Relaxed structures from a DFT study of an O vacancy near the interface of SiO2 on the polar faces of 4H-SiC

They can include metastable forms and reference structures, such as a clean host or a free molecule. Learned potentials proposed many of the starting structures, and made any amorphous part.

A periodic cell (C91H8O62Si120, charge +2), relaxed in r2SCAN:
281
Lattice="11.0972 0 0 -0.4268 11.089 0 -0.8096 0.6209 25.9901" pbc="T T T"
C 4.098 4.609 0.458
C 3.178 7.64 0.611
C 8.008 1.066 0.733
C 4.981 1.635 0.672
C 0.955 5.342 0.692
C 6.179 6.894 0.664
C 8.333 9.085 0.687
C 10.907 0.196 0.774
C 1.919 2.42 0.751
C 10.023 3.113 0.804
C 7.068 3.906 0.757
C 9.178 6.143 0.75
C 0.21 8.342 0.775
C 5.34 9.836 0.765
C 2.358 10.593 0.751
Si 2.756 5.851 1.137
Si 3.659 2.894 1.248
Si 5.756 5.092 1.297
Si 7.886 7.361 1.344
Si 4.865 8.136 1.335
Si 1.919 8.855 1.348
Si 7.04 10.38 1.303
Si 1.515 0.71 1.405
Si 6.636 2.196 1.365
Si 0.627 3.618 1.381
Si 8.758 4.373 1.383
Si -0.213 6.636 1.412
Si 10.066 9.576 1.389
Si 4.065 11.062 1.386
Si 9.667 1.426 1.514
C 2.764 5.856 3.089
C 6.626 2.178 3.234
C 3.648 2.917 3.158
C 0.641 3.641 3.249
C 8.753 4.403 3.244
C 5.747 5.14 3.172
C 7.883 7.364 3.202
C 4.895 8.091 3.196
C 1.925 8.831 3.22
C 10.025 9.563 3.246
C 7.059 10.339 3.187
C 4.062 11.053 3.246
C 1.502 0.7 3.265
C 9.626 1.426 3.333
C -0.216 6.608 3.257
Si 5.332 3.406 3.849
Si 2.361 4.145 3.822
Si 4.456 6.36 3.815
Si 1.51 7.093 3.838
Si 6.603 8.6 3.842
Si 6.192 0.459 3.876
Si 3.213 1.201 3.876
Si 0.237 1.929 3.93
Si 8.324 2.671 3.898
Si 10.465 4.877 3.888
Si 7.457 5.628 3.851
Si 9.601 7.841 3.882
Si 3.622 9.329 3.875
Si 0.647 10.058 3.892
Si 8.753 10.79 3.908
C 5.331 3.404 5.735
C 2.36 4.145 5.723
C 7.455 5.624 5.73
C 4.466 6.363 5.709
C 1.506 7.092 5.727
C 6.602 8.589 5.725
C 6.189 0.44 5.751
C 3.205 1.193 5.761
C 0.219 1.921 5.791
C 8.315 2.66 5.765
C 10.458 4.874 5.756
C 9.596 7.833 5.753
C 3.623 9.322 5.754
C 0.638 10.051 5.77
C 8.74 10.779 5.773
Si 1.498 0.691 6.414
Si 9.596 1.421 6.395
Si 6.604 2.162 6.386
Si 3.629 2.914 6.395
Si 0.655 3.652 6.387
Si 8.743 4.388 6.377
Si 5.743 5.134 6.363
Si 2.775 5.863 6.383
Si -0.203 6.601 6.372
Si 7.878 7.352 6.367
Si 4.897 8.084 6.377
Si 1.921 8.815 6.394
Si 10.025 9.555 6.406
Si 7.031 10.3 6.405
Si 4.054 11.045 6.402
C 8.741 4.378 8.243
C 5.737 5.13 8.237
C -0.203 6.601 8.239
C 7.873 7.351 8.233
C 1.49 0.688 8.291
C 9.587 1.41 8.257
C 6.592 2.145 8.258
C 3.625 2.904 8.282
C 0.654 3.647 8.255
C 2.77 5.859 8.272
C 4.898 8.079 8.261
C 1.917 8.812 8.274
C 10.021 9.553 8.279
C 7.025 10.296 8.285
C 4.047 11.036 8.286
Si 7.002 3.876 8.845
Si 9.172 6.131 8.834
Si 7.884 0.934 8.925
Si 4.893 1.668 8.948
Si 1.919 2.419 8.931
Si 10.048 3.125 8.858
Si 4.043 4.626 8.924
Si 1.062 5.364 8.916
Si 6.175 6.847 8.896
Si 3.198 7.581 8.922
Si 0.207 8.318 8.908
Si 8.307 9.063 8.912
Si 5.319 9.798 8.931
Si 2.341 10.538 8.922
Si -0.655 11.283 8.917
C 10.054 3.107 10.714
C 6.989 3.86 10.691
C 9.167 6.13 10.678
C 7.882 0.933 10.829
C 1.912 2.421 10.83
C 4.043 4.621 10.825
C 1.056 5.355 10.819
C 6.172 6.84 10.788
C 3.198 7.578 10.822
C 0.198 8.307 10.792
C 8.3 9.056 10.8
C 5.315 9.793 10.829
C 2.331 10.534 10.803
C -0.664 11.286 10.802
C 4.885 1.661 10.868
Si 8.736 4.366 11.116
Si 1.476 0.686 11.418
Si 5.776 5.103 11.404
Si -0.253 6.572 11.408
Si 7.887 7.309 11.401
Si 1.901 8.808 11.426
Si 10.017 9.553 11.408
Si 9.589 1.435 11.466
Si 6.61 2.173 11.463
Si 3.605 2.911 11.507
Si 0.606 3.632 11.463
Si 2.768 5.854 11.464
Si 4.906 8.067 11.475
Si 7.025 10.288 11.453
Si 4.024 11.006 11.486
C 8.737 4.343 12.839
C 1.475 0.683 13.271
C 5.815 5.083 13.285
C -0.284 6.538 13.306
C 7.902 7.275 13.293
C 1.878 8.8 13.296
C 10.015 9.563 13.275
C 7.02 10.282 13.34
C 9.581 1.454 13.441
C 6.618 2.177 13.395
C 0.562 3.629 13.41
C 2.781 5.861 13.368
C 4.919 8.054 13.414
C 4.015 10.982 13.403
C 3.582 2.924 13.463
Si 7.636 5.443 13.816
Si 8.354 2.883 13.897
Si 10.195 4.797 13.865
Si 4.55 6.297 13.941
Si 1.42 7.077 13.906
Si 9.597 7.819 13.861
Si 0.618 10.048 13.89
Si 6.162 0.426 13.972
Si 3.161 1.151 13.968
Si 0.22 1.878 14.001
Si 5.345 3.412 13.973
Si 2.242 4.194 14.045
Si 6.66 8.527 13.975
Si 3.555 9.213 14.039
Si 8.728 10.778 13.951
C 8.72 4.411 15.165
H 1.257 7.154 15.352
O 9.539 7.945 15.492
O 0.672 10.212 15.535
O 6.021 0.412 15.587
O 2.951 1.038 15.601
O 5.494 3.608 15.609
O 4.767 6.147 15.575
O 6.981 8.555 15.609
O 8.729 10.511 15.586
O 0.412 1.66 15.664
O 1.972 4.461 15.66
O 3.325 8.913 15.654
Si 8.479 8.996 16.147
Si 1.522 0.55 16.217
H 8.702 4.452 16.251
Si 5.151 4.89 16.538
H 10.344 1.671 17.132
Si 2.362 5.095 17.106
O 2.406 6.71 17.112
Si 3.052 8.203 17.102
Si 6.175 0.696 17.152
O 7.386 1.746 17.334
O 3.843 4.53 17.424
O 6.231 5.244 17.685
O 8.73 8.907 17.721
O 4.835 1.371 17.786
O 4.502 8.129 17.805
O 1.195 11.496 17.82
O 6.057 10.351 17.857
O 9.95 1.446 17.988
O 2.051 9.074 18.034
O 1.449 4.526 18.324
Si 8.543 2.084 18.401
O 8.667 3.7 18.557
Si 5.551 9.018 18.63
O 8.898 6.404 18.711
Si 8.355 7.918 18.936
Si 1.427 10.287 18.893
O 6.746 8.022 19.068
Si 4.493 2.16 19.16
O 2.922 2.524 19.272
Si 5.813 4.99 19.269
O 5.418 3.432 19.434
Si 8.627 5.011 19.505
Si 1.803 3.618 19.629
O 0.004 9.974 19.586
H 4.763 5.884 19.75
O 8.078 1.371 19.796
O 4.832 9.529 19.98
O 0.438 2.925 20.183
O 7.156 5.177 20.163
O 2.433 10.604 20.151
O 4.885 1.127 20.347
O 9.035 8.488 20.283
Si 3.976 10.71 20.636
O 9.706 4.786 20.691
Si 10.07 9.622 20.764
O 2.361 4.539 20.881
Si 8.616 1.052 21.27
Si -0.605 3.505 21.291
O 9.21 10.886 21.304
O 9.449 2.362 21.767
O 1.062 6.595 21.836
O -0.192 8.987 22.017
O 7.305 0.741 22.24
Si 1.587 5.097 22.182
O 4.383 10.566 22.221
O 0.32 4.115 22.505
Si 0.164 7.597 22.721
Si 5.598 11.233 23.026
O 9.877 6.838 23.146
O 2.505 5.216 23.531
O 6.23 9.963 23.997
O 5.379 1.137 24.133
O 1.049 7.887 24.068
O 4.406 3.555 24.207
O 8.675 4.579 24.151
O 5.04 5.916 24.239
O 3.799 8.106 24.19
O 2.763 1.577 24.348
O 2.349 10.102 24.312
O 8.718 10.801 24.287
O 0.067 11.39 24.315
O 9.934 2.305 24.378
Si 9.473 5.986 24.442
Si 3.701 4.95 24.564
Si 4.238 2.077 24.801
Si 2.321 8.565 24.762
Si 10.203 0.816 24.921
Si 4.953 7.331 24.932
Si 7.508 10.039 24.933
Si 1.561 11.366 24.901
Si 8.809 3.241 25.076
O 7.543 2.122 25.316
O -0.227 5.762 25.273
O 8.401 6.941 25.274
H 1.035 3.047 25.645
H 6.287 4.497 25.654
H -0.613 8.933 25.669
H 4.48 10.471 25.663

A periodic cell (C91H8O62Si120, charge +1, net moment 1 μB), relaxed in r2SCAN:
281
Lattice="11.0972 0 0 -0.4268 11.089 0 -0.8096 0.6209 25.9901" pbc="T T T"
C 4.079 4.596 0.483
C 6.162 6.861 0.649
C 3.163 7.611 0.622
C 4.959 1.611 0.651
C 7.066 3.854 0.731
C 0.932 5.28 0.689
C 8.284 9.14 0.696
C 10.912 0.188 0.761
C 1.921 2.405 0.795
C 10.036 3.109 0.792
C 9.16 6.143 0.754
C 0.188 8.326 0.779
C 5.332 9.797 0.828
C 2.345 10.568 0.766
C 7.955 0.845 0.855
Si 2.766 5.827 1.117
Si 6.637 2.125 1.312
Si 3.671 2.885 1.258
Si 8.736 4.37 1.349
Si 5.764 5.111 1.255
Si 7.844 7.394 1.288
Si 4.88 8.062 1.325
Si 1.906 8.826 1.345
Si 1.506 0.678 1.416
Si 9.637 1.383 1.447
Si -0.239 6.619 1.394
Si 10.011 9.562 1.37
Si 4.059 11.032 1.384
Si 0.644 3.587 1.472
Si 7.006 10.265 1.515
C 2.747 5.826 3.087
C 6.628 2.131 3.21
C 3.648 2.89 3.172
C 8.751 4.375 3.223
C 5.747 5.103 3.161
C -0.219 6.58 3.247
C 7.878 7.342 3.193
C 4.884 8.056 3.213
C 1.915 8.805 3.226
C 10.017 9.547 3.248
C 1.494 0.674 3.278
C 9.618 1.406 3.3
C 0.639 3.615 3.298
C 7.028 10.267 3.337
C 4.053 11.029 3.256
Si 5.343 3.378 3.832
Si 2.371 4.122 3.836
Si 7.451 5.609 3.828
Si 4.455 6.326 3.804
Si 1.504 7.069 3.834
Si 6.177 0.428 3.904
Si 3.208 1.175 3.879
Si 0.219 1.889 3.933
Si 8.317 2.641 3.875
Si 10.449 4.86 3.888
Si 9.584 7.822 3.867
Si 6.588 8.536 3.892
Si 3.619 9.297 3.873
Si 0.636 10.03 3.89
Si 8.745 10.765 3.921
C 5.332 3.377 5.732
C 2.357 4.122 5.735
C 7.453 5.599 5.723
C 4.458 6.333 5.712
C 1.5 7.069 5.73
C 6.176 0.422 5.778
C 3.197 1.171 5.77
C 0.21 1.897 5.797
C 8.31 2.636 5.757
C 10.45 4.855 5.759
C 9.591 7.812 5.752
C 6.593 8.546 5.767
C 3.619 9.298 5.763
C 0.633 10.029 5.776
C 8.74 10.763 5.79
Si 1.492 0.668 6.413
Si 9.588 1.401 6.398
Si 6.6 2.142 6.388
Si 3.63 2.891 6.392
Si 0.648 3.631 6.383
Si 8.735 4.365 6.37
Si 5.741 5.109 6.354
Si 2.77 5.842 6.382
Si -0.21 6.583 6.369
Si 7.876 7.321 6.373
Si 4.887 8.055 6.386
Si 1.916 8.793 6.393
Si 10.022 9.533 6.406
Si 7.025 10.274 6.408
Si 4.045 11.022 6.408
C 8.737 4.36 8.244
C 5.735 5.113 8.237
C -0.207 6.584 8.242
C 7.873 7.329 8.243
C 1.485 0.671 8.295
C 9.582 1.395 8.263
C 6.591 2.13 8.264
C 3.623 2.887 8.285
C 0.649 3.631 8.257
C 2.765 5.843 8.276
C 4.889 8.059 8.273
C 1.912 8.795 8.279
C 10.017 9.535 8.284
C 7.022 10.279 8.293
C 4.04 11.019 8.295
Si 6.999 3.861 8.845
Si 9.17 6.114 8.836
Si 7.879 0.919 8.926
Si 4.89 1.653 8.947
Si 1.916 2.404 8.928
Si 10.044 3.11 8.857
Si 4.041 4.611 8.921
Si 1.058 5.349 8.914
Si 6.171 6.83 8.896
Si 3.192 7.565 8.926
Si 0.203 8.301 8.909
Si 8.303 9.044 8.914
Si 5.315 9.781 8.932
Si 2.336 10.522 8.923
Si -0.66 11.267 8.916
C 10.052 3.097 10.716
C 6.987 3.85 10.694
C 9.166 6.119 10.683
C 7.879 0.922 10.832
C 1.91 2.412 10.83
C 4.042 4.612 10.826
C 1.053 5.345 10.821
C 6.17 6.829 10.791
C 3.194 7.567 10.827
C 0.195 8.296 10.796
C 8.298 9.044 10.805
C 5.312 9.782 10.832
C 2.328 10.523 10.806
C -0.668 11.274 10.803
C 4.883 1.651 10.871
Si 8.734 4.355 11.116
Si 1.473 0.677 11.414
Si 5.773 5.093 11.403
Si -0.255 6.562 11.41
Si 7.885 7.299 11.403
Si 1.897 8.799 11.427
Si 10.014 9.543 11.409
Si 9.587 1.426 11.462
Si 6.607 2.164 11.462
Si 3.603 2.904 11.504
Si 0.605 3.624 11.461
Si 2.765 5.844 11.463
Si 4.904 8.058 11.474
Si 7.022 10.279 11.454
Si 4.023 10.997 11.484
C 8.736 4.339 12.84
C 1.474 0.679 13.267
C 5.813 5.08 13.284
C -0.287 6.534 13.312
C 7.9 7.271 13.3
C 1.876 8.796 13.298
C 10.014 9.558 13.278
C 7.019 10.278 13.342
C 9.58 1.451 13.438
C 6.617 2.175 13.395
C 0.562 3.627 13.409
C 2.779 5.858 13.368
C 4.918 8.051 13.415
C 4.017 10.979 13.402
C 3.581 2.923 13.463
Si 7.635 5.438 13.817
Si 8.353 2.878 13.897
Si 10.194 4.793 13.865
Si 4.548 6.296 13.937
Si 1.419 7.074 13.908
Si 9.595 7.816 13.868
Si 0.617 10.046 13.89
Si 8.727 10.777 13.947
Si 6.163 0.425 13.973
Si 3.163 1.15 13.959
Si 0.22 1.877 13.992
Si 5.343 3.41 13.973
Si 2.24 4.194 14.049
Si 6.659 8.525 13.979
Si 3.554 9.214 14.035
C 8.719 4.405 15.165
H 1.26 7.152 15.355
O 9.535 7.95 15.5
O 0.671 10.221 15.535
O 6.031 0.422 15.589
O 2.957 1.041 15.59
O 5.495 3.615 15.608
O 4.766 6.152 15.57
O 6.981 8.563 15.614
O 3.324 8.928 15.65
O 8.73 10.519 15.582
O 0.418 1.671 15.653
O 1.968 4.474 15.666
Si 1.527 0.562 16.205
Si 8.478 9.008 16.152
H 8.701 4.447 16.251
Si 5.153 4.898 16.535
Si 6.182 0.742 17.149
H 10.363 1.731 17.095
Si 2.366 5.116 17.109
O 2.42 6.732 17.114
Si 3.067 8.226 17.103
O 7.406 1.781 17.317
O 3.844 4.541 17.42
O 4.842 1.45 17.747
O 6.231 5.267 17.678
O 8.729 8.95 17.725
O 1.645 0.442 17.803
O 4.531 8.151 17.777
O 6.045 10.404 17.878
O 9.976 1.527 17.958
O 2.073 9.104 18.034
O 1.455 4.566 18.336
Si 8.565 2.153 18.376
O 8.677 3.774 18.511
Si 5.546 9.056 18.634
O 8.902 6.466 18.717
Si 1.427 10.323 18.879
Si 8.364 7.979 18.96
Si 4.495 2.202 19.144
O 6.755 8.085 19.091
O 2.928 2.575 19.283
Si 5.817 5.024 19.267
O 5.421 3.47 19.439
Si 8.633 5.062 19.488
O -0.021 10.028 19.518
Si 1.814 3.672 19.652
H 4.769 5.925 19.736
O 8.115 1.477 19.781
O 4.77 9.535 19.956
O 2.405 10.651 20.147
O 0.451 2.976 20.206
O 7.163 5.217 20.15
O 4.893 1.135 20.287
O 9.064 8.544 20.299
Si 3.955 10.738 20.625
O 9.708 4.83 20.674
Si 10.086 9.71 20.745
O 2.363 4.603 20.897
Si 8.606 1.129 21.27
Si -0.601 3.563 21.301
O 9.213 10.968 21.261
O 9.465 2.421 21.797
O 1.065 6.686 21.792
O -0.087 9.129 21.96
O 7.264 0.843 22.168
Si 1.595 5.198 22.193
O 4.357 10.615 22.192
O 0.313 4.214 22.508
Si 0.251 7.75 22.687
Si 5.561 11.329 22.994
O 9.924 7.069 23.122
O 2.457 5.355 23.559
O 5.287 1.328 23.966
O 8.841 4.699 23.964
O 6.199 10.185 23.996
O 1.079 7.926 24.073
O 4.226 3.612 24.193
O 3.828 8.061 24.205
O 8.736 10.851 24.25
O 5.041 5.907 24.29
Si 9.451 6.175 24.327
O 0.068 11.34 24.318
O 2.678 1.581 24.363
O 10.119 2.392 24.421
O 2.399 10.098 24.35
Si 3.679 5.061 24.588
Si 5.262 7.463 24.729
Si 4.149 2.131 24.762
Si 2.407 8.543 24.773
Si 10.211 0.816 24.904
Si 1.555 11.33 24.915
Si 9.62 3.768 25.034
Si 7.339 10.636 25.049
O -0.36 5.468 25.244
O 8.442 6.983 25.28
O 7.432 1.15 25.445
H 6.301 4.467 25.625
H 1.078 3.02 25.688
H -0.643 8.938 25.672
H 4.586 10.454 25.725

A periodic cell (C91H8O62Si120), relaxed in r2SCAN:
281
Lattice="11.0972 0 0 -0.4268 11.089 0 -0.8096 0.6209 25.9901" pbc="T T T"
C 4.071 4.593 0.5
C 3.162 7.591 0.633
C 4.955 1.605 0.654
C 7.063 3.848 0.737
C 0.934 5.263 0.698
C 6.158 6.845 0.657
C 8.284 9.134 0.69
C 10.916 0.176 0.768
C 1.926 2.39 0.805
C 10.041 3.095 0.799
C 9.166 6.135 0.765
C 0.19 8.313 0.793
C 5.334 9.78 0.83
C 2.35 10.545 0.775
C 7.956 0.84 0.866
Si 2.773 5.817 1.126
Si 5.767 5.136 1.238
Si 6.636 2.123 1.309
Si 3.676 2.887 1.259
Si 8.734 4.361 1.343
Si 7.814 7.373 1.261
Si 4.903 8.021 1.307
Si 1.915 8.803 1.349
Si 1.513 0.661 1.415
Si 9.639 1.373 1.45
Si -0.24 6.606 1.399
Si 10.007 9.546 1.367
Si 4.065 11.016 1.379
Si 0.647 3.573 1.478
Si 7.005 10.252 1.509
C 2.747 5.817 3.102
C 6.629 2.123 3.215
C 3.649 2.882 3.181
C 8.753 4.367 3.226
C 5.748 5.089 3.171
C 7.884 7.334 3.194
C 4.883 8.052 3.219
C 1.918 8.795 3.236
C 1.498 0.664 3.283
C 9.622 1.397 3.306
C 0.642 3.605 3.306
C -0.212 6.57 3.257
C 10.018 9.538 3.252
C 7.03 10.258 3.338
C 4.055 11.021 3.259
Si 5.346 3.374 3.832
Si 2.374 4.114 3.839
Si 7.449 5.604 3.821
Si 4.463 6.319 3.8
Si 1.508 7.06 3.838
Si 6.179 0.42 3.9
Si 3.212 1.167 3.876
Si 0.222 1.879 3.933
Si 8.318 2.635 3.871
Si 10.45 4.852 3.887
Si 9.582 7.81 3.864
Si 6.588 8.523 3.884
Si 3.624 9.285 3.871
Si 0.638 10.018 3.887
Si 8.746 10.755 3.918
C 5.332 3.369 5.74
C 2.359 4.116 5.743
C 7.455 5.593 5.727
C 4.46 6.327 5.718
C 1.502 7.062 5.739
C 6.177 0.415 5.78
C 3.199 1.164 5.774
C 0.212 1.89 5.802
C 8.311 2.63 5.76
C 10.451 4.848 5.764
C 9.594 7.805 5.757
C 6.595 8.539 5.77
C 3.619 9.293 5.769
C 0.634 10.022 5.78
C 8.742 10.756 5.793
Si 1.494 0.661 6.411
Si 9.589 1.395 6.394
Si 6.601 2.135 6.386
Si 3.632 2.885 6.392
Si 0.65 3.625 6.382
Si 8.735 4.359 6.367
Si 5.743 5.103 6.351
Si 2.773 5.836 6.382
Si -0.209 6.577 6.367
Si 7.878 7.314 6.37
Si 4.889 8.049 6.382
Si 1.918 8.788 6.392
Si 10.023 9.526 6.403
Si 7.025 10.266 6.404
Si 4.046 11.016 6.406
C 8.738 4.356 8.248
C 5.736 5.108 8.241
C -0.206 6.58 8.246
C 7.874 7.325 8.245
C 1.486 0.666 8.298
C 9.583 1.391 8.265
C 6.592 2.126 8.268
C 3.624 2.883 8.29
C 0.65 3.627 8.26
C 2.766 5.839 8.282
C 4.89 8.055 8.276
C 1.913 8.791 8.284
C 10.018 9.53 8.287
C 7.023 10.274 8.295
C 4.042 11.015 8.299
Si 7 3.857 8.844
Si 9.171 6.11 8.835
Si 7.88 0.914 8.924
Si 4.891 1.649 8.946
Si 1.917 2.4 8.927
Si 10.044 3.106 8.856
Si 4.043 4.607 8.92
Si 1.059 5.345 8.913
Si 6.172 6.826 8.895
Si 3.194 7.561 8.925
Si 0.204 8.297 8.908
Si 8.304 9.04 8.911
Si 5.316 9.777 8.93
Si 2.337 10.518 8.922
Si -0.659 11.263 8.914
C 10.052 3.095 10.717
C 6.987 3.848 10.696
C 9.166 6.117 10.685
C 7.879 0.921 10.834
C 1.91 2.41 10.832
C 4.042 4.61 10.829
C 1.054 5.344 10.824
C 6.17 6.827 10.794
C 3.195 7.566 10.83
C 0.195 8.294 10.799
C 8.298 9.043 10.807
C 5.313 9.781 10.834
C 2.329 10.522 10.809
C -0.667 11.272 10.805
C 4.883 1.65 10.875
Si 8.734 4.354 11.115
Si 1.474 0.675 11.412
Si 5.774 5.092 11.402
Si -0.256 6.561 11.41
Si 7.885 7.297 11.402
Si 1.898 8.798 11.427
Si 10.015 9.541 11.408
Si 9.587 1.425 11.46
Si 6.608 2.163 11.461
Si 3.603 2.902 11.505
Si 0.605 3.623 11.46
Si 2.765 5.843 11.463
Si 4.904 8.057 11.473
Si 7.022 10.277 11.452
Si 4.024 10.996 11.484
C 8.736 4.339 12.839
C 1.475 0.679 13.268
C 5.813 5.081 13.284
C -0.287 6.535 13.314
C 7.9 7.271 13.301
C 1.876 8.797 13.3
C 10.014 9.558 13.278
C 7.019 10.279 13.341
C 9.581 1.452 13.437
C 6.617 2.176 13.397
C 0.562 3.628 13.41
C 2.779 5.859 13.369
C 4.917 8.053 13.416
C 4.017 10.98 13.404
C 3.58 2.924 13.467
Si 7.634 5.438 13.816
Si 8.354 2.879 13.896
Si 10.194 4.793 13.865
Si 4.548 6.298 13.935
Si 1.419 7.075 13.908
Si 9.594 7.817 13.87
Si 0.616 10.047 13.891
Si 8.727 10.778 13.945
Si 6.164 0.426 13.974
Si 3.162 1.149 13.96
Si 0.221 1.878 13.988
Si 5.344 3.413 13.975
Si 6.659 8.527 13.978
Si 3.554 9.216 14.037
Si 2.239 4.196 14.051
C 8.72 4.407 15.165
H 1.26 7.154 15.355
O 9.531 7.954 15.503
O 0.666 10.223 15.536
O 6.037 0.422 15.589
O 2.955 1.038 15.591
O 0.42 1.675 15.649
O 5.498 3.625 15.609
O 4.766 6.16 15.568
O 6.979 8.569 15.614
O 8.729 10.524 15.579
O 1.964 4.484 15.667
O 3.321 8.938 15.653
Si 1.524 0.564 16.208
Si 8.475 9.015 16.152
H 8.701 4.45 16.25
Si 5.153 4.909 16.535
Si 6.179 0.763 17.148
H 10.37 1.766 17.07
Si 2.364 5.129 17.109
O 2.423 6.745 17.112
Si 3.062 8.242 17.111
O 7.412 1.793 17.306
O 3.842 4.552 17.415
O 4.84 1.496 17.715
O 6.228 5.287 17.674
O 8.722 8.97 17.724
O 1.637 0.45 17.805
O 4.523 8.176 17.789
O 9.985 1.562 17.933
O 6.023 10.431 17.895
O 2.061 9.117 18.038
O 1.454 4.586 18.336
Si 8.572 2.18 18.361
O 8.674 3.803 18.485
O 8.895 6.491 18.707
Si 5.534 9.08 18.655
Si 1.421 10.336 18.89
Si 8.357 8.002 18.964
Si 4.494 2.228 19.125
O 6.748 8.106 19.089
O 2.929 2.602 19.278
Si 5.819 5.047 19.267
O 5.42 3.493 19.43
Si 8.635 5.083 19.476
O -0.023 10.041 19.533
Si 1.817 3.698 19.66
H 4.771 5.95 19.732
O 8.136 1.508 19.766
O 4.763 9.547 19.981
O 7.168 5.233 20.142
O 2.405 10.676 20.146
O 4.906 1.146 20.241
O 0.457 2.993 20.203
O 9.054 8.568 20.298
O 9.717 4.848 20.648
Si 3.954 10.768 20.634
Si 10.077 9.727 20.762
O 2.362 4.635 20.896
Si 8.608 1.163 21.265
Si -0.594 3.59 21.298
O 9.208 10.995 21.254
O 9.472 2.45 21.791
O 1.063 6.722 21.777
O -0.113 9.14 21.979
O 7.254 0.905 22.136
Si 1.597 5.239 22.198
O 4.342 10.702 22.199
O 0.313 4.246 22.496
Si 0.235 7.755 22.703
Si 5.56 11.41 22.996
O 9.918 7.033 23.097
O 2.425 5.406 23.568
O 5.311 1.433 23.951
O 8.844 4.679 23.976
O 6.188 10.278 23.981
O 1.03 7.927 24.1
O 4.065 3.61 24.182
O 3.774 7.892 24.184
O 8.736 10.863 24.244
O 5.064 5.83 24.306
Si 9.455 6.16 24.323
O 0.074 11.297 24.334
O 2.69 1.506 24.358
O 10.156 2.388 24.431
O 2.42 10.038 24.366
Si 5.431 7.47 24.476
Si 3.663 5.104 24.593
Si 4.121 2.143 24.763
Si 2.425 8.469 24.768
Si 10.224 0.806 24.91
Si 1.568 11.266 24.922
Si 9.647 3.765 25.046
Si 7.336 10.64 25.043
O -0.352 5.428 25.242
O 8.517 6.995 25.306
O 7.45 1.161 25.459
H 6.291 4.477 25.629
H 1.089 3.007 25.698
H -0.635 8.918 25.686
H 4.594 10.429 25.727
